Relaxed surfaces of ScGeSe3 (P-31m)

Miller indices refer to the conventional cell with roughly a = 6.5 Å, c = 6.8 Å. A slab's termination, or an adsorbate's site, needn't be the most stable one. Unless it was free, the lattice is the bulk crystal's, which may come from another functional.

A (0001) slab (4 Ge, 4 Sc and 12 Se atoms), relaxed in r2SCAN+rVV10:
20
Lattice="6.5711 0 0 -3.2856 5.6908 0 0 0 25.0285" pbc="T T F"
Se 4.271 0 7.447
Se 1.15 1.992 7.447
Se -2.135 3.699 7.447
Ge 0 0 7.997
Sc 3.286 1.897 9.175
Sc 0 3.794 9.175
Ge 0 0 10.338
Se 2.298 0 10.896
Se -1.149 1.991 10.896
Se 2.136 3.7 10.896
Se 4.273 0 14.132
Se 1.149 1.991 14.132
Se -2.136 3.7 14.132
Ge 0 0 14.691
Sc 3.286 1.897 15.854
Sc 0 3.794 15.854
Ge 0 0 17.032
Se 2.3 0 17.582
Se -1.15 1.992 17.582
Se 2.135 3.699 17.582
